Relaxed crystal structures

Fe5CoGe6 (P2/m), relaxed in r2SCAN:
{"group": "P2/m", "cell": {"a": 5.025, "b": 4.044, "c": 8.544, "beta": 90.81}, "sites": [["Fe", "1a", 0, 0, 0], ["Fe", "1c", 0, 0, 0.5], ["Fe", "1d", 0.5, 0, 0], ["Fe", "2m", 0.2358, 0, 0.7513], ["Co", "1g", 0.5, 0, 0.5], ["Ge", "2m", 0.2597, 0, 0.2565], ["Ge", "2n", 0.2494, 0.5, 0.9143], ["Ge", "2n", 0.2529, 0.5, 0.5796]]}

FeGe2 (Fm-3m), relaxed in r2SCAN:
{"group": "Fm-3m", "cell": {"a": 5.781}, "sites": [["Fe", "4a", 0, 0, 0], ["Ge", "8c", 0.25, 0.25, 0.25]]}

FeGe10 (P-3m1), relaxed in r2SCAN:
{"group": "P-3m1", "cell": {"a": 4.039, "c": 16.975}, "sites": [["Fe", "1a", 0, 0, 0], ["Ge", "2d", "1/3", "2/3", 0.0404], ["Ge", "2d", "1/3", "2/3", 0.1871], ["Ge", "2d", "2/3", "1/3", 0.2345], ["Ge", "2d", "2/3", "1/3", 0.3797], ["Ge", "2c", 0, 0, 0.4274]]}

FeCo5Ge6 (Cmmm), relaxed in r2SCAN:
{"group": "Cmmm", "cell": {"a": 5.007, "b": 8.413, "c": 7.843}, "sites": [["Fe", "2b", 0.5, 0, 0], ["Co", "4e", 0.25, 0.25, 0], ["Co", "2c", 0.5, 0, 0.5], ["Co", "4f", 0.25, 0.25, 0.5], ["Ge", "2a", 0, 0, 0], ["Ge", "2d", 0, 0, 0.5], ["Ge", "8n", 0, 0.3303, 0.2567]]}

FeGe (I-4m2), relaxed in r2SCAN:
{"group": "I-4m2", "cell": {"a": 2.683, "c": 8.452}, "sites": [["Fe", "2a", 0, 0, 0], ["Ge", "2c", 0, 0.5, 0.25]]}

FeGe (I-4m2), no spin, relaxed in r2SCAN:
{"group": "I-4m2", "cell": {"a": 2.631, "c": 7.979}, "sites": [["Fe", "2a", 0, 0, 0], ["Ge", "2c", 0, 0.5, 0.25]]}

FeCo2Ge6 (P-3m1), relaxed in r2SCAN:
{"group": "P-3m1", "cell": {"a": 4.003, "c": 9.819}, "sites": [["Fe", "1a", 0, 0, 0], ["Co", "2d", "1/3", "2/3", 0.3363], ["Ge", "2c", 0, 0, 0.2586], ["Ge", "2d", "1/3", "2/3", 0.0912], ["Ge", "2d", "1/3", "2/3", 0.5822]]}

FeCo9Ge20 (R-3m), relaxed in r2SCAN:
{"group": "R-3m", "cell": {"a": 3.968, "c": 97.478}, "sites": [["Fe", "3a", 0, 0, 0], ["Co", "6c", 0, 0, 0.2992], ["Co", "6c", 0, 0, 0.4007], ["Co", "6c", 0, 0, 0.1005], ["Co", "6c", 0, 0, 0.1997], ["Co", "3b", 0, 0, 0.5], ["Ge", "6c", 0, 0, 0.0261], ["Ge", "6c", 0, 0, 0.2742], ["Ge", "6c", 0, 0, 0.3238], ["Ge", "6c", 0, 0, 0.376], ["Ge", "6c", 0, 0, 0.4256], ["Ge", "6c", 0, 0, 0.0757], ["Ge", "6c", 0, 0, 0.1254], ["Ge", "6c", 0, 0, 0.1749], ["Ge", "6c", 0, 0, 0.2246], ["Ge", "6c", 0, 0, 0.4751]]}
